Relaxed structures from a DFT study of Si substituting for Al at the coincidence interface of NiAl(110) with two sheets of graphene

They can include metastable forms and reference structures, such as a clean host or a free molecule. Learned potentials proposed many of the starting structures, and made any amorphous part.

A periodic cell (Al53C80Ni54Si), relaxed in r2SCAN+rVV10 with the first 58 atoms held:
188
Lattice="8.5725 0 0 0 12.1234 0 -4.1205 0 20.717" pbc="T T T"
C -2.242 1.199 15.523
C -0.816 1.199 15.523
C 2.044 1.199 15.521
C 3.47 1.199 15.521
C -2.959 2.412 15.52
C -0.099 2.412 15.523
C 1.327 2.412 15.523
C 4.187 2.412 15.52
C -2.242 3.624 15.518
C -0.817 3.624 15.521
C 2.045 3.624 15.52
C 3.47 3.624 15.517
C -2.959 4.836 15.518
C -0.098 4.836 15.52
C 1.327 4.836 15.518
C 4.188 4.836 15.517
C -2.242 6.049 15.521
C -0.816 6.049 15.519
C 2.044 6.049 15.517
C 3.47 6.049 15.518
C -2.959 7.262 15.518
C -0.098 7.261 15.52
C 1.327 7.261 15.518
C 4.188 7.262 15.517
C -2.242 8.473 15.518
C -0.817 8.473 15.521
C 2.045 8.473 15.52
C 3.47 8.473 15.517
C -2.959 9.685 15.52
C -0.099 9.686 15.523
C 1.327 9.686 15.523
C 4.187 9.686 15.52
C -2.242 10.898 15.523
C -0.816 10.898 15.523
C 2.044 10.899 15.521
C 3.47 10.899 15.521
C -2.96 12.11 15.522
C -0.098 12.11 15.523
C 1.327 12.11 15.521
C 4.188 12.11 15.52
Al -2.02 2.006 19.077
Al 0.838 2.009 19.075
Al 3.696 2.007 19.075
Al -2.019 6.049 19.073
Al 0.839 6.049 19.079
Al 3.695 6.049 19.073
Al -2.02 10.091 19.077
Al 0.838 10.088 19.075
Al 3.696 10.09 19.075
Ni -3.449 4.03 19.255
Ni -0.593 4.028 19.253
Ni 2.267 4.027 19.254
Ni -3.449 8.068 19.255
Ni -0.593 8.07 19.253
Ni 2.267 8.07 19.254
Ni -3.45 12.11 19.255
Ni -0.588 12.11 19.254
Ni 2.263 12.11 19.255
Al 7.816 4.028 0.449
Al 7.816 8.07 0.449
Al 2.102 12.111 0.449
Al 7.815 12.111 0.449
Ni 0.674 2.006 0.472
Ni 3.53 2.008 0.474
Ni 6.385 2.007 0.472
Al 2.102 4.029 0.452
Al 4.956 4.029 0.451
Ni 0.672 6.049 0.479
Ni 3.529 6.049 0.481
Ni 6.387 6.049 0.479
Al 2.102 8.069 0.452
Al 4.956 8.068 0.451
Ni 0.674 10.091 0.472
Ni 3.53 10.089 0.474
Ni 6.385 10.091 0.472
Al 4.957 12.11 0.451
Al 2.103 2.01 2.485
Al 4.956 2.01 2.486
Al 7.815 2.003 2.479
Ni 0.672 4.026 2.46
Ni 3.53 4.037 2.474
Ni 6.386 4.026 2.459
Al 2.09 6.049 2.498
Al 4.968 6.049 2.497
Al 7.816 6.049 2.49
Ni 0.672 8.073 2.46
Ni 3.529 8.062 2.474
Ni 6.386 8.073 2.459
Al 2.103 10.088 2.485
Al 4.956 10.088 2.486
Al 7.816 10.095 2.48
Ni 0.675 12.111 2.462
Ni 3.529 12.111 2.465
Ni 6.384 12.111 2.462
Ni 0.673 2.006 4.513
Ni 3.529 2.016 4.518
Ni 6.386 2.006 4.513
Al -0.757 4.01 4.472
Al 2.092 4.035 4.5
Al 4.966 4.035 4.499
Ni 3.529 6.05 4.51
Al -0.757 8.09 4.472
Al 2.092 8.065 4.499
Al 4.966 8.065 4.499
Ni 0.673 10.093 4.513
Ni 3.53 10.083 4.518
Ni 6.386 10.093 4.513
Al -0.757 12.111 4.495
Al 2.103 12.111 4.496
Al 4.955 12.111 4.496
Ni 0.621 6.05 4.57
Ni 6.438 6.05 4.569
Al -0.756 2.01 6.528
Al 2.093 2.022 6.526
Al 4.965 2.022 6.527
Ni 3.53 4.03 6.503
Ni 0.621 4.079 6.505
Ni 6.438 4.079 6.505
Si -0.757 6.05 6.513
Al 2.117 6.05 6.525
Al 4.942 6.05 6.523
Ni 0.62 8.02 6.505
Ni 6.437 8.021 6.505
Ni 3.53 8.07 6.503
Al -0.756 10.09 6.528
Al 2.093 10.077 6.526
Al 4.965 10.078 6.527
Ni 0.677 12.112 6.506
Ni 3.529 12.112 6.506
Ni 6.382 12.111 6.506
Ni 0.674 2.009 8.442
Ni 3.528 2.017 8.435
Ni 6.386 2.011 8.44
Ni 0.604 6.05 8.369
Ni 3.533 6.05 8.438
Ni 6.452 6.05 8.367
Ni 0.674 10.091 8.441
Ni 3.527 10.082 8.435
Ni 6.386 10.089 8.441
Al 2.091 4.042 8.605
Al 4.968 4.039 8.609
Al 2.09 8.058 8.605
Al 4.968 8.061 8.609
Al -0.758 12.111 8.614
Al 2.104 12.112 8.619
Al 4.956 12.111 8.616
Al -0.757 4.007 8.667
Al -0.757 8.092 8.666
C -1.516 0.025 12.181
C 1.346 0.025 12.178
C 2.771 0.025 12.177
C 5.632 0.025 12.181
C -0.797 1.238 12.182
C 0.627 1.238 12.179
C 3.489 1.238 12.179
C 4.913 1.238 12.181
C -1.516 2.449 12.18
C 1.346 2.45 12.179
C 2.77 2.45 12.178
C 5.633 2.449 12.18
C -0.797 3.662 12.177
C 0.628 3.662 12.178
C 3.489 3.662 12.177
C 4.914 3.662 12.175
C -1.516 4.875 12.178
C 1.346 4.875 12.176
C 2.771 4.875 12.174
C 5.632 4.875 12.177
C -0.797 6.087 12.18
C 0.627 6.087 12.176
C 3.49 6.087 12.173
C 4.913 6.087 12.177
C -1.516 7.299 12.178
C 1.346 7.299 12.175
C 2.771 7.299 12.174
C 5.632 7.299 12.177
C -0.797 8.512 12.178
C 0.628 8.512 12.178
C 3.489 8.512 12.177
C 4.914 8.512 12.176
C -1.516 9.724 12.18
C 1.346 9.724 12.179
C 2.77 9.724 12.178
C 5.633 9.724 12.18
C -0.797 10.936 12.182
C 0.627 10.936 12.179
C 3.489 10.936 12.179
C 4.913 10.936 12.181

A periodic cell (Al53C80Ni54Si), relaxed in r2SCAN+rVV10 with the first 58 atoms held:
188
Lattice="8.5725 0 0 0 12.1234 0 -4.1205 0 20.717" pbc="T T T"
C -2.242 1.199 15.523
C -0.816 1.199 15.523
C 2.044 1.199 15.521
C 3.47 1.199 15.521
C -2.959 2.412 15.52
C -0.099 2.412 15.523
C 1.327 2.412 15.523
C 4.187 2.412 15.52
C -2.242 3.624 15.518
C -0.817 3.624 15.521
C 2.045 3.624 15.52
C 3.47 3.624 15.517
C -2.959 4.836 15.518
C -0.098 4.836 15.52
C 1.327 4.836 15.518
C 4.188 4.836 15.517
C -2.242 6.049 15.521
C -0.816 6.049 15.519
C 2.044 6.049 15.517
C 3.47 6.049 15.518
C -2.959 7.262 15.518
C -0.098 7.261 15.52
C 1.327 7.261 15.518
C 4.188 7.262 15.517
C -2.242 8.473 15.518
C -0.817 8.473 15.521
C 2.045 8.473 15.52
C 3.47 8.473 15.517
C -2.959 9.685 15.52
C -0.099 9.686 15.523
C 1.327 9.686 15.523
C 4.187 9.686 15.52
C -2.242 10.898 15.523
C -0.816 10.898 15.523
C 2.044 10.899 15.521
C 3.47 10.899 15.521
C -2.96 12.11 15.522
C -0.098 12.11 15.523
C 1.327 12.11 15.521
C 4.188 12.11 15.52
Al -2.02 2.006 19.077
Al 0.838 2.009 19.075
Al 3.696 2.007 19.075
Al -2.019 6.049 19.073
Al 0.839 6.049 19.079
Al 3.695 6.049 19.073
Al -2.02 10.091 19.077
Al 0.838 10.088 19.075
Al 3.696 10.09 19.075
Ni -3.449 4.03 19.255
Ni -0.593 4.028 19.253
Ni 2.267 4.027 19.254
Ni -3.449 8.068 19.255
Ni -0.593 8.07 19.253
Ni 2.267 8.07 19.254
Ni -3.45 12.11 19.255
Ni -0.588 12.11 19.254
Ni 2.263 12.11 19.255
Al 4.958 4.028 0.448
Al 4.958 8.069 0.448
Al 2.1 12.11 0.449
Al 7.816 12.11 0.45
Ni 0.672 2.008 0.474
Ni 3.528 2.006 0.472
Ni 6.388 2.006 0.472
Al 2.099 4.029 0.452
Al 7.817 4.029 0.452
Ni 0.672 6.049 0.48
Ni 3.528 6.049 0.479
Ni 6.388 6.049 0.479
Al 2.099 8.068 0.452
Al 7.817 8.068 0.452
Ni 0.671 10.089 0.474
Ni 3.528 10.091 0.472
Ni 6.388 10.091 0.472
Al 4.958 12.11 0.451
Al 2.099 2.009 2.485
Al 4.958 2.002 2.48
Al 7.817 2.009 2.485
Ni 0.672 4.036 2.473
Ni 3.529 4.025 2.46
Ni 6.387 4.025 2.459
Al 2.111 6.048 2.498
Al 4.958 6.048 2.489
Al 7.805 6.048 2.498
Ni 0.672 8.061 2.473
Ni 3.529 8.072 2.46
Ni 6.387 8.072 2.46
Al 2.098 10.088 2.485
Al 4.958 10.094 2.48
Al 7.817 10.088 2.486
Ni 0.672 12.11 2.465
Ni 3.526 12.11 2.462
Ni 6.39 12.11 2.462
Ni 0.671 2.014 4.517
Ni 3.528 2.005 4.513
Ni 6.387 2.005 4.513
Al -0.765 4.033 4.499
Al 2.108 4.033 4.499
Al 4.958 4.008 4.472
Ni 0.672 6.048 4.51
Al -0.765 8.063 4.499
Al 2.108 8.063 4.499
Al 4.958 8.088 4.473
Ni 0.672 10.082 4.518
Ni 3.528 10.091 4.513
Ni 6.387 10.092 4.513
Al -0.754 12.11 4.496
Al 2.098 12.11 4.496
Al 4.958 12.11 4.495
Ni 3.58 6.049 4.569
Ni 6.336 6.048 4.569
Al -0.764 2.02 6.527
Al 2.108 2.021 6.526
Al 4.957 2.008 6.528
Ni 0.671 4.028 6.503
Ni 3.58 4.078 6.504
Ni 6.336 4.077 6.505
Al -0.741 6.048 6.523
Al 2.084 6.048 6.525
Si 4.958 6.048 6.513
Ni 3.58 8.019 6.505
Ni 6.336 8.019 6.504
Ni 0.671 8.068 6.503
Al -0.764 10.076 6.527
Al 2.108 10.076 6.526
Al 4.957 10.088 6.528
Ni 0.672 12.11 6.506
Ni 3.524 12.11 6.507
Ni 6.391 12.11 6.506
Ni 0.673 2.016 8.435
Ni 3.527 2.006 8.441
Ni 6.387 2.009 8.441
Ni 0.668 6.048 8.438
Ni 3.596 6.048 8.368
Ni 6.322 6.048 8.366
Ni 0.673 10.081 8.435
Ni 3.527 10.09 8.441
Ni 6.387 10.088 8.441
Al -0.768 4.037 8.609
Al 2.111 4.04 8.605
Al -0.768 8.059 8.609
Al 2.111 8.056 8.605
Al -0.755 12.11 8.614
Al 2.097 12.11 8.619
Al 4.959 12.11 8.615
Al 4.957 4.006 8.666
Al 4.958 8.09 8.666
C -0.868 1.196 12.181
C 0.557 1.196 12.179
C 3.419 1.196 12.179
C 4.843 1.196 12.182
C -1.587 2.408 12.18
C 1.276 2.408 12.178
C 2.7 2.408 12.179
C 5.562 2.408 12.181
C -0.868 3.62 12.177
C 0.557 3.62 12.177
C 3.418 3.62 12.178
C 4.843 3.62 12.177
C -1.586 4.833 12.177
C 1.275 4.833 12.175
C 2.7 4.833 12.175
C 5.562 4.833 12.179
C -0.867 6.045 12.178
C 0.556 6.045 12.174
C 3.419 6.045 12.176
C 4.843 6.045 12.18
C -1.586 7.257 12.177
C 1.275 7.257 12.175
C 2.7 7.257 12.175
C 5.562 7.257 12.179
C -0.868 8.47 12.176
C 0.557 8.47 12.177
C 3.418 8.47 12.178
C 4.843 8.47 12.177
C -1.587 9.682 12.18
C 1.276 9.682 12.178
C 2.7 9.682 12.179
C 5.562 9.683 12.181
C -0.868 10.894 12.181
C 0.557 10.894 12.178
C 3.419 10.894 12.179
C 4.843 10.894 12.182
C -1.586 12.107 12.182
C 1.275 12.107 12.178
C 2.7 12.107 12.177
C 5.561 12.107 12.182

A periodic cell (Al53C80Ni54Si), relaxed in r2SCAN+rVV10 with the first 58 atoms held:
188
Lattice="8.5725 0 0 0 12.1234 0 -4.1205 0 20.717" pbc="T T T"
C -2.242 1.199 15.523
C -0.816 1.199 15.523
C 2.044 1.199 15.521
C 3.47 1.199 15.521
C -2.959 2.412 15.52
C -0.099 2.412 15.523
C 1.327 2.412 15.523
C 4.187 2.412 15.52
C -2.242 3.624 15.518
C -0.817 3.624 15.521
C 2.045 3.624 15.52
C 3.47 3.624 15.517
C -2.959 4.836 15.518
C -0.098 4.836 15.52
C 1.327 4.836 15.518
C 4.188 4.836 15.517
C -2.242 6.049 15.521
C -0.816 6.049 15.519
C 2.044 6.049 15.517
C 3.47 6.049 15.518
C -2.959 7.262 15.518
C -0.098 7.261 15.52
C 1.327 7.261 15.518
C 4.188 7.262 15.517
C -2.242 8.473 15.518
C -0.817 8.473 15.521
C 2.045 8.473 15.52
C 3.47 8.473 15.517
C -2.959 9.685 15.52
C -0.099 9.686 15.523
C 1.327 9.686 15.523
C 4.187 9.686 15.52
C -2.242 10.898 15.523
C -0.816 10.898 15.523
C 2.044 10.899 15.521
C 3.47 10.899 15.521
C -2.96 12.11 15.522
C -0.098 12.11 15.523
C 1.327 12.11 15.521
C 4.188 12.11 15.52
Al -2.02 2.006 19.077
Al 0.838 2.009 19.075
Al 3.696 2.007 19.075
Al -2.019 6.049 19.073
Al 0.839 6.049 19.079
Al 3.695 6.049 19.073
Al -2.02 10.091 19.077
Al 0.838 10.088 19.075
Al 3.696 10.09 19.075
Ni -3.449 4.03 19.255
Ni -0.593 4.028 19.253
Ni 2.267 4.027 19.254
Ni -3.449 8.068 19.255
Ni -0.593 8.07 19.253
Ni 2.267 8.07 19.254
Ni -3.45 12.11 19.255
Ni -0.588 12.11 19.254
Ni 2.263 12.11 19.255
Al 2.101 4.028 0.449
Al 4.959 4.028 0.449
Al 7.814 4.028 0.45
Al 2.101 8.069 0.449
Al 2.101 12.111 0.449
Ni 0.67 2.008 0.472
Ni 3.532 2.009 0.472
Ni 6.386 2.007 0.474
Ni 0.67 6.047 0.471
Ni 3.53 6.047 0.472
Ni 6.388 6.049 0.474
Al 4.959 8.069 0.451
Al 7.814 8.07 0.452
Ni 0.671 10.09 0.479
Ni 3.53 10.089 0.479
Ni 6.386 10.089 0.481
Al 4.959 12.109 0.453
Al 7.813 12.109 0.452
Al 2.1 2.012 2.479
Al 4.96 2.005 2.486
Al 7.813 2.005 2.486
Ni 0.669 4.027 2.462
Ni 3.532 4.027 2.462
Ni 6.386 4.027 2.465
Al 2.1 6.043 2.479
Al 4.96 6.05 2.485
Al 7.814 6.05 2.485
Ni 0.671 8.066 2.46
Ni 3.53 8.066 2.46
Ni 6.387 8.076 2.473
Al 2.1 10.089 2.489
Al 4.948 10.089 2.498
Al 7.826 10.089 2.498
Ni 0.671 12.113 2.46
Ni 3.529 12.113 2.46
Ni 6.387 12.101 2.474
Al 2.1 0.005 4.473
Ni 0.671 2.009 4.513
Ni 3.53 2.009 4.513
Ni 6.387 1.999 4.518
Al -0.76 4.027 4.496
Al 2.1 4.027 4.495
Al 4.961 4.027 4.496
Ni 0.671 6.045 4.513
Ni 3.53 6.045 4.513
Ni 6.386 6.055 4.517
Al 2.1 8.048 4.473
Al -0.749 8.073 4.499
Al 4.95 8.073 4.499
Ni 6.387 10.089 4.51
Al -0.749 12.104 4.5
Al 4.95 12.104 4.5
Ni 0.722 10.089 4.569
Ni 3.478 10.088 4.569
Al -0.749 1.992 6.527
Al 2.1 2.005 6.528
Al 4.95 1.992 6.527
Ni 0.667 4.026 6.506
Ni 3.534 4.026 6.506
Ni 6.387 4.026 6.506
Al 2.1 6.048 6.529
Al -0.75 6.06 6.526
Al 4.95 6.06 6.526
Ni 0.722 8.117 6.504
Ni 3.48 8.117 6.505
Ni 6.387 8.068 6.503
Al -0.773 10.088 6.524
Si 2.1 10.088 6.514
Al 4.974 10.088 6.524
Ni 0.723 12.059 6.505
Ni 3.478 12.059 6.505
Ni 6.387 12.108 6.503
Ni 0.672 2.004 8.442
Ni 3.528 2.004 8.442
Ni 6.387 1.998 8.434
Ni 0.668 6.047 8.442
Ni 3.533 6.047 8.442
Ni 6.386 6.056 8.433
Ni 0.738 10.088 8.368
Ni 3.463 10.088 8.368
Ni 6.387 10.086 8.436
Al -0.761 4.025 8.618
Al 2.1 4.028 8.613
Al 4.961 4.025 8.618
Al -0.747 8.078 8.609
Al 4.948 8.078 8.609
Al -0.748 12.098 8.607
Al 4.949 12.098 8.607
Al 2.101 0.006 8.668
Al 2.1 8.044 8.661
C -1.462 0.014 12.18
C 1.399 0.014 12.178
C 2.824 0.014 12.177
C 5.685 0.015 12.18
C -0.744 1.227 12.182
C 0.68 1.227 12.18
C 3.543 1.227 12.18
C 4.967 1.227 12.181
C -1.463 2.439 12.181
C 1.399 2.439 12.18
C 2.823 2.439 12.18
C 5.686 2.439 12.181
C -0.744 3.651 12.178
C 0.681 3.651 12.179
C 3.542 3.651 12.179
C 4.967 3.651 12.177
C -1.463 4.864 12.179
C 1.399 4.864 12.177
C 2.824 4.864 12.176
C 5.686 4.864 12.179
C -0.744 6.076 12.18
C 0.68 6.076 12.176
C 3.543 6.076 12.176
C 4.966 6.076 12.179
C -1.463 7.288 12.177
C 1.399 7.288 12.176
C 2.824 7.288 12.176
C 5.685 7.288 12.177
C -0.744 8.501 12.175
C 0.681 8.501 12.177
C 3.542 8.501 12.177
C 4.967 8.501 12.174
C -1.463 9.713 12.176
C 1.4 9.713 12.179
C 2.823 9.713 12.179
C 5.686 9.713 12.176
C -0.744 10.925 12.179
C 0.68 10.925 12.178
C 3.542 10.925 12.178
C 4.967 10.925 12.178

A periodic cell (Al53C80Ni54Si), relaxed in r2SCAN+rVV10 with the first 58 atoms held:
188
Lattice="8.5725 0 0 0 12.1234 0 -4.1205 0 20.717" pbc="T T T"
C -2.242 1.199 15.523
C -0.816 1.199 15.523
C 2.044 1.199 15.521
C 3.47 1.199 15.521
C -2.959 2.412 15.52
C -0.099 2.412 15.523
C 1.327 2.412 15.523
C 4.187 2.412 15.52
C -2.242 3.624 15.518
C -0.817 3.624 15.521
C 2.045 3.624 15.52
C 3.47 3.624 15.517
C -2.959 4.836 15.518
C -0.098 4.836 15.52
C 1.327 4.836 15.518
C 4.188 4.836 15.517
C -2.242 6.049 15.521
C -0.816 6.049 15.519
C 2.044 6.049 15.517
C 3.47 6.049 15.518
C -2.959 7.262 15.518
C -0.098 7.261 15.52
C 1.327 7.261 15.518
C 4.188 7.262 15.517
C -2.242 8.473 15.518
C -0.817 8.473 15.521
C 2.045 8.473 15.52
C 3.47 8.473 15.517
C -2.959 9.685 15.52
C -0.099 9.686 15.523
C 1.327 9.686 15.523
C 4.187 9.686 15.52
C -2.242 10.898 15.523
C -0.816 10.898 15.523
C 2.044 10.899 15.521
C 3.47 10.899 15.521
C -2.96 12.11 15.522
C -0.098 12.11 15.523
C 1.327 12.11 15.521
C 4.188 12.11 15.52
Al -2.02 2.006 19.077
Al 0.838 2.009 19.075
Al 3.696 2.007 19.075
Al -2.019 6.049 19.073
Al 0.839 6.049 19.079
Al 3.695 6.049 19.073
Al -2.02 10.091 19.077
Al 0.838 10.088 19.075
Al 3.696 10.09 19.075
Ni -3.449 4.03 19.255
Ni -0.593 4.028 19.253
Ni 2.267 4.027 19.254
Ni -3.449 8.068 19.255
Ni -0.593 8.07 19.253
Ni 2.267 8.07 19.254
Ni -3.45 12.11 19.255
Ni -0.588 12.11 19.254
Ni 2.263 12.11 19.255
Al 2.1 4.028 0.45
Al 4.958 4.029 0.448
Al 7.817 4.029 0.45
Al 4.958 8.069 0.448
Ni 0.671 2.007 0.474
Ni 3.528 2.009 0.472
Ni 6.389 2.009 0.471
Ni 0.672 6.05 0.473
Ni 3.526 6.048 0.471
Ni 6.39 6.048 0.471
Al 2.099 8.071 0.452
Al 7.817 8.07 0.452
Ni 0.672 10.09 0.481
Ni 3.529 10.09 0.479
Ni 6.387 10.09 0.479
Al 2.099 12.11 0.451
Al 4.958 12.111 0.45
Al 7.816 12.11 0.452
Al 2.099 2.006 2.485
Al 4.958 2.014 2.48
Al 7.817 2.006 2.485
Ni 0.672 4.029 2.465
Ni 3.527 4.029 2.462
Ni 6.39 4.029 2.461
Al 4.958 6.045 2.479
Al 2.099 6.051 2.485
Al 7.818 6.052 2.485
Ni 0.672 8.078 2.474
Ni 3.529 8.067 2.459
Ni 6.387 8.067 2.459
Al 2.111 10.091 2.498
Al 4.958 10.091 2.49
Al 7.805 10.091 2.498
Ni 0.672 12.103 2.473
Ni 3.529 12.114 2.46
Ni 6.387 12.114 2.46
Al 4.958 0.008 4.473
Ni 0.672 2.002 4.517
Ni 3.529 2.012 4.513
Ni 6.388 2.012 4.513
Al -0.754 4.03 4.495
Al 2.098 4.03 4.496
Al 4.958 4.03 4.494
Ni 3.528 6.048 4.513
Ni 6.388 6.048 4.512
Ni 0.672 6.058 4.518
Al -0.765 8.076 4.499
Al 2.109 8.076 4.499
Al 4.958 8.051 4.472
Ni 0.672 10.091 4.51
Al -0.765 12.107 4.499
Al 2.109 12.107 4.499
Ni 3.581 10.092 4.57
Ni 6.336 10.091 4.57
Al -0.764 1.996 6.527
Al 2.108 1.996 6.526
Al 4.958 2.008 6.528
Ni 0.671 4.03 6.505
Ni 3.525 4.03 6.506
Ni 6.392 4.03 6.506
Al -0.764 6.064 6.526
Al 2.108 6.064 6.528
Al 4.958 6.052 6.527
Ni 0.671 8.072 6.503
Ni 3.581 8.121 6.505
Ni 6.337 8.121 6.505
Al -0.74 10.092 6.524
Al 2.084 10.092 6.523
Si 4.958 10.092 6.514
Ni 0.673 12.112 6.503
Ni 3.579 12.063 6.505
Ni 6.336 12.062 6.504
Ni 0.673 2 8.435
Ni 3.528 2.008 8.441
Ni 6.388 2.011 8.44
Ni 0.669 6.06 8.435
Ni 3.532 6.051 8.441
Ni 6.388 6.051 8.439
Ni 0.675 10.093 8.437
Ni 3.593 10.093 8.368
Ni 6.322 10.091 8.367
Al -0.753 4.029 8.618
Al 2.097 4.032 8.613
Al 4.958 4.029 8.617
Al -0.767 8.083 8.609
Al 2.111 8.08 8.605
Al -0.768 12.102 8.606
Al 2.111 12.102 8.61
Al 4.96 0.01 8.663
Al 4.958 8.052 8.666
C -1.522 0.019 12.179
C 1.339 0.019 12.176
C 2.764 0.019 12.176
C 5.626 0.019 12.18
C -0.803 1.231 12.18
C 0.621 1.231 12.177
C 3.483 1.232 12.179
C 4.907 1.231 12.181
C -1.522 2.443 12.179
C 1.34 2.443 12.178
C 2.764 2.443 12.178
C 5.626 2.443 12.18
C -0.804 3.656 12.177
C 0.621 3.655 12.177
C 3.483 3.655 12.178
C 4.907 3.655 12.177
C -1.522 4.869 12.178
C 1.34 4.868 12.175
C 2.764 4.868 12.175
C 5.626 4.869 12.179
C -0.803 6.08 12.18
C 0.62 6.08 12.175
C 3.483 6.08 12.176
C 4.907 6.08 12.18
C -1.522 7.292 12.178
C 1.339 7.293 12.175
C 2.764 7.293 12.175
C 5.626 7.292 12.179
C -0.804 8.505 12.176
C 0.621 8.505 12.176
C 3.483 8.505 12.178
C 4.907 8.505 12.176
C -1.523 9.718 12.178
C 1.34 9.717 12.177
C 2.764 9.717 12.178
C 5.627 9.718 12.18
C -0.803 10.929 12.179
C 0.621 10.929 12.176
C 3.483 10.929 12.178
C 4.907 10.929 12.18

A periodic cell (Al53C80Ni54Si), relaxed in r2SCAN+rVV10 with the first 58 atoms held:
188
Lattice="8.5725 0 0 0 12.1234 0 -4.1205 0 20.717" pbc="T T T"
C -2.242 1.199 15.523
C -0.816 1.199 15.523
C 2.044 1.199 15.521
C 3.47 1.199 15.521
C -2.959 2.412 15.52
C -0.099 2.412 15.523
C 1.327 2.412 15.523
C 4.187 2.412 15.52
C -2.242 3.624 15.518
C -0.817 3.624 15.521
C 2.045 3.624 15.52
C 3.47 3.624 15.517
C -2.959 4.836 15.518
C -0.098 4.836 15.52
C 1.327 4.836 15.518
C 4.188 4.836 15.517
C -2.242 6.049 15.521
C -0.816 6.049 15.519
C 2.044 6.049 15.517
C 3.47 6.049 15.518
C -2.959 7.262 15.518
C -0.098 7.261 15.52
C 1.327 7.261 15.518
C 4.188 7.262 15.517
C -2.242 8.473 15.518
C -0.817 8.473 15.521
C 2.045 8.473 15.52
C 3.47 8.473 15.517
C -2.959 9.685 15.52
C -0.099 9.686 15.523
C 1.327 9.686 15.523
C 4.187 9.686 15.52
C -2.242 10.898 15.523
C -0.816 10.898 15.523
C 2.044 10.899 15.521
C 3.47 10.899 15.521
C -2.96 12.11 15.522
C -0.098 12.11 15.523
C 1.327 12.11 15.521
C 4.188 12.11 15.52
Al -2.02 2.006 19.077
Al 0.838 2.009 19.075
Al 3.696 2.007 19.075
Al -2.019 6.049 19.073
Al 0.839 6.049 19.079
Al 3.695 6.049 19.073
Al -2.02 10.091 19.077
Al 0.838 10.088 19.075
Al 3.696 10.09 19.075
Ni -3.449 4.03 19.255
Ni -0.593 4.028 19.253
Ni 2.267 4.027 19.254
Ni -3.449 8.068 19.255
Ni -0.593 8.07 19.253
Ni 2.267 8.07 19.254
Ni -3.45 12.11 19.255
Ni -0.588 12.11 19.254
Ni 2.263 12.11 19.255
Al 2.101 4.027 0.449
Al 2.101 8.07 0.449
Al 2.101 12.11 0.449
Al 7.814 12.11 0.45
Ni 0.67 2.006 0.471
Ni 3.532 2.006 0.472
Ni 6.387 2.008 0.474
Al 4.959 4.029 0.451
Al 7.814 4.029 0.452
Ni 0.672 6.049 0.478
Ni 3.529 6.049 0.479
Ni 6.388 6.048 0.48
Al 4.959 8.068 0.451
Al 7.814 8.068 0.452
Ni 0.67 10.091 0.472
Ni 3.532 10.091 0.472
Ni 6.386 10.089 0.474
Al 4.959 12.11 0.451
Al 2.1 2.002 2.479
Al 4.96 2.009 2.485
Al 7.814 2.009 2.485
Ni 0.672 4.025 2.459
Ni 3.53 4.025 2.459
Ni 6.387 4.036 2.473
Al 2.1 6.048 2.489
Al 4.947 6.048 2.497
Al 7.826 6.048 2.497
Ni 0.672 8.072 2.459
Ni 3.53 8.072 2.459
Ni 6.387 8.061 2.473
Al 2.101 10.095 2.479
Al 4.96 10.088 2.486
Al 7.813 10.088 2.485
Ni 0.669 12.11 2.462
Ni 3.532 12.11 2.462
Ni 6.387 12.11 2.466
Ni 0.671 2.005 4.513
Ni 3.53 2.005 4.513
Ni 6.387 2.014 4.518
Al -0.749 4.033 4.498
Al 2.101 4.008 4.472
Al 4.95 4.033 4.499
Ni 6.387 6.048 4.509
Al -0.749 8.064 4.499
Al 2.101 8.088 4.472
Al 4.95 8.063 4.499
Ni 0.671 10.091 4.513
Ni 3.53 10.092 4.513
Ni 6.387 10.082 4.518
Al -0.759 12.11 4.496
Al 2.101 12.11 4.494
Al 4.961 12.11 4.496
Ni 0.723 6.048 4.569
Ni 3.478 6.048 4.569
Al -0.749 2.02 6.527
Al 2.101 2.009 6.527
Al 4.95 2.02 6.527
Ni 6.387 4.028 6.503
Ni 0.722 4.077 6.504
Ni 3.48 4.077 6.504
Al -0.773 6.048 6.522
Si 2.1 6.048 6.515
Al 4.975 6.048 6.522
Ni 0.722 8.019 6.504
Ni 3.479 8.019 6.504
Ni 6.387 8.068 6.503
Al -0.749 10.076 6.527
Al 2.1 10.088 6.527
Al 4.95 10.076 6.527
Ni 0.668 12.11 6.506
Ni 3.533 12.11 6.506
Ni 6.387 12.11 6.505
Ni 0.673 2.007 8.441
Ni 3.529 2.007 8.441
Ni 6.387 2.018 8.434
Ni 0.733 6.048 8.368
Ni 3.468 6.048 8.368
Ni 6.388 6.048 8.434
Ni 0.673 10.089 8.441
Ni 3.529 10.09 8.441
Ni 6.387 10.079 8.434
Al -0.747 4.037 8.608
Al 4.948 4.037 8.608
Al -0.747 8.059 8.608
Al 4.948 8.059 8.608
Al -0.762 12.11 8.614
Al 2.101 12.11 8.618
Al 4.963 12.11 8.616
Al 2.101 4.009 8.66
Al 2.101 8.087 8.66
C -0.863 1.195 12.18
C 0.561 1.195 12.178
C 3.423 1.195 12.179
C 4.848 1.195 12.18
C -1.582 2.407 12.178
C 1.28 2.407 12.18
C 2.704 2.407 12.18
C 5.567 2.407 12.179
C -0.863 3.62 12.177
C 0.561 3.619 12.179
C 3.423 3.619 12.179
C 4.848 3.619 12.177
C -1.582 4.832 12.178
C 1.28 4.832 12.178
C 2.705 4.832 12.178
C 5.566 4.832 12.178
C -0.863 6.044 12.18
C 0.561 6.044 12.178
C 3.424 6.044 12.178
C 4.847 6.044 12.18
C -1.582 7.256 12.178
C 1.28 7.256 12.178
C 2.705 7.256 12.178
C 5.566 7.256 12.178
C -0.863 8.469 12.177
C 0.561 8.469 12.179
C 3.423 8.469 12.179
C 4.848 8.469 12.177
C -1.582 9.682 12.178
C 1.28 9.681 12.18
C 2.704 9.681 12.18
C 5.567 9.682 12.179
C -0.863 10.893 12.18
C 0.561 10.893 12.178
C 3.423 10.893 12.179
C 4.848 10.893 12.18
C -1.581 12.106 12.18
C 1.28 12.106 12.177
C 2.705 12.106 12.176
C 5.566 12.106 12.18
